Relaxed structures: amorphous Ta78Ga13La9 oxide

A learned potential made each cell by melting and quenching, and DFT then relaxed it at 0 K.

A cell of the glass, with its volume free (Ga4La3O68Ta23), relaxed in r2SCAN+rVV10:
98
Lattice="11.1295 0 0 0 11.1295 0 0 0 11.1295" pbc="T T T"
O 9.537 6.867 0.405
O 4.344 8.411 0.414
O 5.009 10.978 0.465
O 8.531 0.299 1.05
O 4.458 2.099 1.058
Ta 7.837 6.584 1.092
Ta 0.297 8.282 1.418
La 10.977 0.727 1.487
O 0.465 3.86 1.486
O 5.856 6.111 1.642
O 2.772 6.249 1.801
Ta 4.34 7.203 1.815
O 10.038 9.411 1.816
La 5.923 3.733 1.936
O 7.654 8.232 1.877
Ga 8.112 10.028 2.193
Ta 4.48 0.458 2.279
O 2.576 0.557 2.328
O 1.627 9.248 2.274
O 8.384 5.154 2.353
O 0.252 6.73 2.435
O 6.163 10.371 2.728
Ta 1.35 5.164 2.883
O 2.814 3.867 3.069
O 9.906 2.21 3.222
O 4.688 7.976 3.441
O 5.214 1.728 3.485
O 7.469 2.865 3.543
Ta 9.213 3.978 3.625
O 0.188 0.013 3.707
O 11.02 4.561 3.912
O 3.978 10.422 3.885
O 5.314 4.653 3.993
Ta 1.976 10.584 3.99
O 8.713 10.615 3.951
O 2.209 5.84 4.484
Ta 5.645 9.419 4.461
Ga 9.973 0.961 4.629
O 7.307 8.488 4.63
Ta 3.584 4.529 4.733
Ta 6.627 1.737 4.92
O 8.694 4.646 5.237
O 1.62 9.138 5.158
O 2.11 0.751 5.335
O 6.261 11.017 5.386
Ta 8.799 9.406 5.549
O 8.406 1.735 5.729
O 10.259 8.261 5.657
O 2.976 3.15 5.822
O 10.965 2.063 5.926
O 5.889 2.871 6.099
O 4.441 5.767 6.11
O 4.837 8.655 6.061
La 6.767 5.062 6.277
O 9.713 10.885 6.341
Ta 1.65 2.036 6.74
Ta 0.782 8.46 6.755
O 2.337 7.376 6.895
Ta 4.171 7.337 7.212
O 7.86 9 7.16
Ta 9.479 1.588 7.457
O 2.501 0.95 7.957
O 9.023 3.291 8.045
O 1.833 3.678 8.002
O 6.112 6.959 8.045
O 0.042 7.116 7.966
O 0.892 9.83 7.986
O 0.107 1.449 8.248
O 6.623 4.35 8.556
O 4.04 5.781 8.659
O 8.575 6.344 8.741
O 8.628 0.649 8.831
Ta 7.59 8.199 8.844
O 3.947 8.469 8.768
O 5.007 0.207 9.09
Ta 3.043 4.286 9.285
Ta 1.236 0.147 9.368
O 3.995 2.682 9.404
Ga 8.543 4.495 9.351
O 9.308 8.592 9.546
Ta 5.905 5.61 9.72
Ta 10.391 6.99 9.658
O 6.445 9.411 9.657
O 10.375 4.941 9.875
Ta 4.517 9.692 10.04
O 2.745 10.503 10.211
Ta 5.088 1.526 10.408
O 1.792 4.769 10.537
Ga 8.447 1.16 10.585
O 1.283 1.92 10.559
O 6.825 2.105 10.611
O 6.809 7.146 10.559
O 11.116 10.718 10.602
O 0.673 7.771 10.708
Ta 0.27 3.512 10.828
O 4.662 4.74 10.804
O 9.764 2.479 10.931
O 7.475 4.836 10.916

A cell of the glass, with its volume free (Ga4La2O69Ta24), relaxed in r2SCAN+rVV10:
99
Lattice="11.1974 0 0 0 11.1974 0 0 0 11.1974" pbc="T T T"
O 6.402 2.598 0.12
O 0.843 3.636 0.402
Ta 8.188 5.522 0.615
O 5.855 11.137 0.705
O 2.779 0.38 0.844
Ta 2.213 2.349 0.796
O 9.733 4.536 0.814
O 5.929 8.42 0.813
Ta 5.178 3.821 0.942
O 10.175 11.119 0.977
O 6.589 4.962 1.553
O 3.335 3.764 1.728
O 3.977 6.294 1.782
Ga 4.555 7.986 1.957
O 3.159 9.168 2.078
Ga 10.738 5.271 2.175
O 1.263 5.769 2.242
Ta 6.317 0.741 2.327
O 9.201 6.443 2.354
O 8.1 0.691 2.603
O 1.799 1.696 2.63
Ta 2.337 10.742 2.558
O 5.587 2.474 2.667
O 9.079 9.285 2.822
Ta 9.953 11.071 2.793
O 0.579 10.319 2.949
Ta 2.921 5.331 3.032
O 10.557 1.624 3.119
O 10.653 4.14 3.628
O 5.212 8.161 3.678
O 5.735 10.809 3.666
O 4.655 4.673 3.81
Ta 9.034 7.73 3.842
O 10.975 7.582 3.871
Ta 0.738 2.564 4.093
O 7.749 3.405 4.117
O 2.065 3.853 4.109
O 7.471 6.592 4.229
O 3.113 11.083 4.231
O 2.7 6.549 4.537
Ta 5.94 3.586 4.583
Ga 9.315 3.883 4.877
O 7.694 9.236 4.924
Ta 5.704 9.289 4.986
O 9.746 11.012 5.032
Ta 1.089 7.266 5.155
O 1.766 9.038 5.283
O 1.287 1.195 5.422
O 5.43 2.167 5.643
O 10.498 2.637 5.59
O 9.251 7.38 5.81
O 0.268 5.628 5.882
O 6.274 4.817 6.026
Ta 7.361 6.356 6.103
O 4.196 9.545 6.098
Ta 2.431 10.683 6.054
O 8.951 4.943 6.318
Ta 8.384 10.52 6.286
O 6.067 7.757 6.359
O 6.558 11.09 6.368
Ta 10.882 1.146 6.771
O 0.568 10.654 6.994
O 3.618 0.666 7.094
O 0.63 7.618 7.061
Ta 10.29 6.146 7.322
O 9.136 0.781 7.38
Ta 5.494 1.282 7.448
O 8.615 9.344 7.685
O 2.458 9.715 7.945
O 4.081 5.722 8.021
O 8.117 6.531 7.966
O 0.441 2.183 8.089
La 4.181 8.03 8.138
O 6.982 2.38 8.174
O 4.426 2.741 8.259
O 10.816 4.907 8.591
Ta 0.69 8.911 8.595
O 10.226 7.636 8.791
O 5.563 0.138 8.974
Ta 3.844 4.29 9.118
Ta 8.326 8.047 9.176
O 6.361 8.295 9.154
O 2.019 4.231 9.26
La 3.149 0.288 9.587
O 10.926 10.208 9.595
Ta 0.3 3.329 9.708
O 1.76 8.003 9.671
O 9.689 2.857 9.827
Ta 7.759 2.609 9.87
O 4.213 9.448 10.152
O 1.339 1.671 10.337
O 7.748 4.549 10.271
O 8.206 0.899 10.354
O 8.086 9.599 10.397
Ga 9.501 10.844 10.537
O 4.838 4.928 10.633
Ta 6.006 9.652 10.63
O 8.439 7.09 10.837
O 3.8 2.567 10.896

A cell of the glass, with its volume free (Ga4La3O68Ta23), relaxed in r2SCAN+rVV10:
98
Lattice="11.0119 0 0 0 11.0119 0 0 0 11.0119" pbc="T T T"
Ta 9.057 1.978 0.028
O 0.14 2.174 0.012
Ta 3.007 7.207 0.292
O 7.362 1.196 0.444
O 9.101 6.39 0.364
O 2.745 9.14 0.444
Ga 6.32 10.685 0.426
Ta 7.628 5.353 0.633
Ta 4.474 2.596 0.739
O 0.242 4.749 0.687
Ga 10.993 6.553 0.777
O 7.647 9.325 0.834
O 2.645 2.954 0.907
O 4.691 7.217 1.258
O 9.597 0.358 1.376
O 5.629 4.063 1.409
Ta 9.368 9.455 1.456
Ta 0.692 3.251 1.616
O 1.888 6.702 1.672
O 10.57 8.025 1.829
O 5.313 9.983 1.949
O 9.87 2.657 2.048
O 5.144 1.696 2.344
O 7.452 5.329 2.516
Ta 5.261 8.157 2.807
O 0.856 4.586 3.101
O 0.875 10.242 3.095
Ta 9.018 1.256 3.236
O 1.497 2.238 3.24
O 7.206 8.077 3.243
O 3.919 4.042 3.369
Ta 5.801 4.653 3.354
O 9.208 9.877 3.408
Ta 5.133 0.288 3.593
O 7.272 0.335 3.558
O 3.624 8.139 3.56
La 1.233 7.945 3.677
O 3.28 0.205 3.858
O 5.379 6.359 3.956
O 8.406 2.772 4.106
O 10.314 6.607 4.141
Ta 1.411 0.562 4.162
Ta 2.278 4.255 4.244
O 10.34 0.994 4.475
Ta 7.686 9.405 4.507
O 5.644 9.53 4.481
O 6.2 3.795 4.95
O 2.476 5.967 4.869
O 5.231 1.337 5.173
Ga 8.721 3.77 5.63
O 2.803 9.109 5.664
O 2.095 3.242 5.833
O 8.515 8.288 5.78
Ta 9.879 6.832 5.853
O 0.271 8.367 5.916
O 1.181 0.17 6.03
O 8.513 5.501 6.004
La 4.058 7.251 6.044
O 7.437 10.588 6.159
O 10.364 3.198 6.323
Ta 5.943 2.449 6.487
O 0.256 5.625 6.64
O 7.78 2.6 6.804
Ta 1.564 9.469 6.971
La 9.746 0.942 7.074
Ta 0.913 3.663 7.35
O 4.819 3.671 7.286
O 5.549 8.707 7.408
O 2.446 5.232 7.702
O 5.721 0.96 7.786
O 2.065 7.724 7.79
Ta 6.551 10.292 7.832
O 10.774 9.913 7.998
O 0.581 1.892 8.077
O 5.084 6.13 8.121
O 10.155 7.284 8.199
O 2.872 10.165 8.326
Ta 0.88 6.37 8.46
O 8.295 10.509 8.588
Ta 3.899 4.452 8.829
O 7.636 8.112 8.819
O 2.529 3.095 8.858
Ta 9.426 8.931 8.93
O 0.325 4.592 8.962
Ta 5.8 7.529 9.145
O 9.197 1.704 9.294
Ga 1.405 1.871 9.723
O 4.085 8.134 9.729
O 5.756 9.908 9.755
O 4.902 3.342 10.044
Ta 3.519 10.245 10.11
O 3.384 5.62 10.274
O 1.034 7.074 10.272
O 2.132 0.413 10.438
O 6.44 6.31 10.492
O 10.048 9.275 10.61
O 4.62 0.743 10.994
O 8.296 3.744 10.997

A cell of the glass, with its volume free (Ga4La3O68Ta23), relaxed in r2SCAN+rVV10:
98
Lattice="11.0659 0 0 0 11.0659 0 0 0 11.0659" pbc="T T T"
O 7.544 10.461 0.093
O 6.553 1.859 0.229
O 1.961 5.936 0.273
O 4.275 10.844 0.466
Ta 0.689 4.482 0.561
O 10.658 10.186 0.63
Ta 8.179 2.873 0.694
O 4.468 6.378 0.725
O 10.256 6.213 0.949
O 6.968 7.051 0.852
Ta 10.582 8.124 0.918
O 1.995 3.303 1.182
O 10.097 3.604 1.228
O 4.788 3.825 1.275
Ta 6.02 5.509 1.34
Ga 9.017 10.712 1.298
O 1.519 8.203 1.359
O 8.662 8.615 1.476
Ta 3.02 7.108 1.833
O 8.518 1.385 1.879
O 4.093 8.619 2.024
O 7.918 4.307 2.102
O 2.213 10.625 2.279
Ta 4.131 10.612 2.397
O 6.077 10.946 2.489
Ta 3.424 3.262 2.671
Ta 9.656 4.979 2.698
O 0.558 5.148 2.667
O 3.872 1.478 2.759
O 3.181 5.355 2.765
O 10.656 8.418 2.878
O 5.948 5.956 3.122
O 8.829 10.367 3.221
O 8.798 6.491 3.361
Ta 8.719 8.399 3.647
Ta 7.349 0.557 3.704
O 2.301 7.281 3.748
O 6.96 2.382 3.937
O 2.069 3.523 4.043
O 4.708 3.759 4.085
La 1.372 9.447 4.08
O 6.95 8.623 4.188
O 9.767 3.858 4.255
Ta 1.855 5.421 4.322
O 4.057 9.932 4.256
Ta 5.466 5.278 4.859
O 7.259 4.658 5.024
O 8.761 1.147 5.074
Ta 8.312 3.059 5.185
O 0.303 6.06 5.227
O 5.132 7.19 5.232
O 6.411 10.887 5.193
O 9.507 8.198 5.345
Ta 5.358 9.049 5.408
O 0.222 10.63 5.718
O 3.255 5.355 5.767
Ta 9.904 6.563 6.446
O 3.752 9.054 6.695
O 5.621 4.923 6.807
O 2.297 0.839 6.949
O 8.02 6.437 6.9
O 8.3 2.765 7.049
La 7.907 0.11 7.103
O 10.173 4.791 7.222
O 6.198 9.22 7.171
Ta 0.497 0.255 7.377
Ta 3.779 5.098 7.704
O 10.722 7.493 7.738
O 10.67 1.949 7.764
O 3.298 3.281 7.854
O 4.82 6.917 8.098
O 9.783 10.403 8.083
Ta 6.817 5.748 8.245
Ta 4.56 8.807 8.37
Ta 3.179 1.467 8.524
Ta 9.751 3.456 8.518
O 2.279 5.888 8.454
O 1.121 9.948 8.551
O 6.579 0.801 8.74
O 8.129 4.596 8.808
Ga 10.571 8.93 8.882
O 4.119 10.812 8.862
O 5.137 4.699 9.195
O 7.142 7.179 9.371
O 1.743 1.309 9.602
Ga 2.02 7.029 9.813
O 3.236 8.401 9.759
O 4.494 1.921 9.941
O 0.062 4.125 9.857
O 5.907 9.316 9.884
O 8.999 2.52 10.112
O 0.56 8.071 10.234
O 9.274 8.408 10.192
Ta 5.82 0.282 10.319
Ga 5.341 3.395 10.548
Ta 7.478 8.45 10.781
La 1.958 10.294 10.87
O 6.927 4.337 11.04

A cell of the glass, with its volume free (Ga4La2O69Ta24), relaxed in r2SCAN+rVV10:
99
Lattice="11.002 0 0 0 11.002 0 0 0 11.002" pbc="T T T"
Ta 0.083 8.051 0.31
O 8.889 9.82 0.383
O 4.916 0.637 0.467
O 7.365 7.513 0.491
O 8.209 4.32 0.589
Ta 6.026 5.105 0.623
O 4.328 5.861 0.602
O 1.944 7.729 0.552
Ta 1.258 0.659 0.775
Ta 6.139 1.938 1.023
O 10.085 6.694 1.123
O 2.55 10.469 1.086
O 10.608 0.583 1.844
O 7.86 1.473 1.816
O 10.815 3.846 1.773
Ga 9.487 5.101 1.808
O 1.929 2.081 1.936
O 2.113 5.457 1.855
O 0.152 8.957 2.046
Ta 8.858 10.882 1.973
O 5.802 3.543 2.079
Ta 6.776 7.993 2.241
O 6.955 9.862 2.175
O 4.909 8.032 2.318
O 6.438 5.91 2.362
La 4.27 10.246 2.537
Ta 1.514 3.84 2.55
O 5.343 1.318 2.795
O 3.504 3.789 3.382
O 8.775 4.923 3.479
La 3.823 6.172 3.662
O 7.941 7.5 3.654
O 9.093 10.16 3.66
O 2.071 10.505 3.732
Ta 0.791 8.907 3.8
Ta 5 2.764 3.965
O 2.146 7.728 3.966
O 1.022 4.286 4.348
Ta 7.357 5.72 4.382
O 10.328 7.94 4.529
O 6.005 4.281 4.562
O 3.438 1.71 4.838
O 5.775 7.012 4.809
O 4.749 9.489 4.757
Ta 1.992 0.638 5.236
O 6.019 1.466 5.241
O 0.585 1.865 5.4
O 0.216 10.14 5.356
Ta 9.347 9.304 5.464
O 7.382 9.296 5.792
O 8.807 0.312 6.031
O 3.308 5.278 6.058
Ta 5.526 8.503 6.058
Ta 0.56 4.127 6.215
O 7.933 5.796 6.164
Ta 6.841 0.373 6.478
Ga 10.1 1.517 6.521
O 9.89 3.366 6.535
O 3.696 8.156 6.785
O 0.371 5.878 6.877
O 2.503 10.913 6.883
O 9.692 8.331 7.047
O 5.648 6.714 7.347
O 5.579 10.165 7.278
O 5.984 4.327 7.407
O 1.545 3.328 7.559
Ta 4.214 5.41 7.63
O 7.047 1.689 7.713
Ta 2.691 9.297 7.839
O 10.714 0.607 8.004
Ta 7.346 5.739 8.055
O 1.057 8.539 8.051
Ta 10.638 7.077 8.219
O 4.048 3.779 8.604
O 9.216 5.912 8.556
O 7.445 7.647 8.565
O 4.755 1.347 8.813
Ta 5.81 2.869 8.833
O 7.832 3.807 8.826
O 8.302 10.284 8.818
O 3.285 6.394 9.058
Ga 1.295 3.112 9.374
O 3.382 9.732 9.466
Ta 10.006 10.729 9.476
O 10.5 3.589 9.636
O 9.863 8.375 9.686
O 6.383 5.601 9.83
O 0.651 6.598 9.846
Ga 4.805 10.828 9.787
Ta 7.68 8.779 9.986
O 1.582 1.489 10.138
Ta 8.843 3.089 10.223
O 6.055 9.573 10.175
O 7.151 1.884 10.303
O 9.624 1.274 10.451
O 2.032 4.287 10.548
O 0.416 10.055 10.649
O 5.434 3.407 10.772
Ta 2.532 6.046 10.78

A cell of the glass, with its volume free (Ga4La3O68Ta23), relaxed in r2SCAN+rVV10:
98
Lattice="11.1818 0 0 0 11.1818 0 0 0 11.1818" pbc="T T T"
O 0.889 3.683 0.164
La 0.453 10.301 0.167
O 9.083 10.565 0.419
Ta 8.864 1.429 0.724
Ta 3.507 1.266 0.822
O 0.565 7.958 0.791
O 6.684 9.593 0.808
O 10.724 1.29 0.915
O 3.042 3.15 1.123
O 8.411 5.37 1.171
Ta 4.799 6.281 1.385
O 2.654 10.45 1.382
O 3.549 7.664 1.607
O 8.58 8.067 1.594
O 1.724 5.465 1.89
O 6.407 6.849 2.172
O 4.573 1.082 2.289
Ga 0.787 6.96 2.34
O 8.412 2.123 2.352
Ta 1.573 3.619 2.4
O 1.705 1.555 2.634
O 0.03 10.347 2.572
Ta 6.953 8.916 2.737
Ta 3.247 9.28 2.654
O 4.472 5.162 2.839
O 10.892 3.596 2.862
Ta 8.525 6.307 2.861
O 10.342 6.584 3.084
O 5.084 9.359 3.14
O 7.598 10.483 3.349
O 1.825 8.028 3.53
Ta 0.705 0.33 3.744
O 8.334 4.684 3.756
Ta 9.425 3.06 4
O 2.522 3.873 3.952
O 7.796 7.74 3.994
La 6.009 0.882 4.106
O 2.475 10.369 4.058
O 10.415 1.376 4.33
Ta 4.281 4.559 4.703
O 5.353 3.122 4.875
O 7.934 2.235 4.967
Ga 1.524 9.035 5.106
O 5.346 6.015 5.351
O 0.396 10.419 5.451
O 10.051 3.826 5.642
O 4.485 10.833 5.557
O 1.268 2.144 6.133
O 3.27 4.531 6.33
O 9.517 6.792 6.419
O 6.282 1.13 6.492
O 2.152 8.182 6.572
O 7.721 4.588 6.655
Ga 6.517 5.942 6.701
Ta 7.408 2.675 6.798
Ta 10.158 5.119 7.06
Ta 4.58 0.474 7.164
La 10.732 0.712 7.189
O 0.804 4.864 7.164
O 3.592 2.011 7.315
Ta 2.112 3.334 7.251
O 9.586 9.561 7.409
O 7.257 7.523 7.467
O 8.822 1.968 7.661
O 2.961 10.614 7.943
Ta 9.175 7.938 7.995
O 6.021 2.998 8.187
Ta 2.782 8.831 8.195
O 10.804 6.898 8.419
O 5.623 5.685 8.471
O 0.751 2.711 8.627
O 4.541 8.296 8.576
O 5.662 11.029 8.64
O 9.376 4.658 8.698
O 3.233 3.869 9.127
Ta 6.112 7.352 9.218
O 1.497 8.76 9.534
O 10.708 0.536 9.556
O 7.158 9.21 9.607
Ta 5.148 3.721 9.655
O 8.072 6.88 9.891
O 9.976 8.619 9.985
O 1.982 6.117 10.119
Ta 0.413 7.047 10.224
Ta 0.261 2.173 10.344
O 6.875 4.3 10.408
Ta 6.11 10.819 10.427
Ta 8.671 4.892 10.547
O 4.746 2.201 10.695
O 1.836 1.165 10.83
O 9.371 2.969 10.789
Ga 2.524 4.481 10.806
O 7.202 1.072 10.925
O 10.431 5.771 10.862
O 5.565 7.249 10.939
O 4.392 10.906 10.998
Ta 8.438 8.857 11.097
O 4.376 5.012 11.152
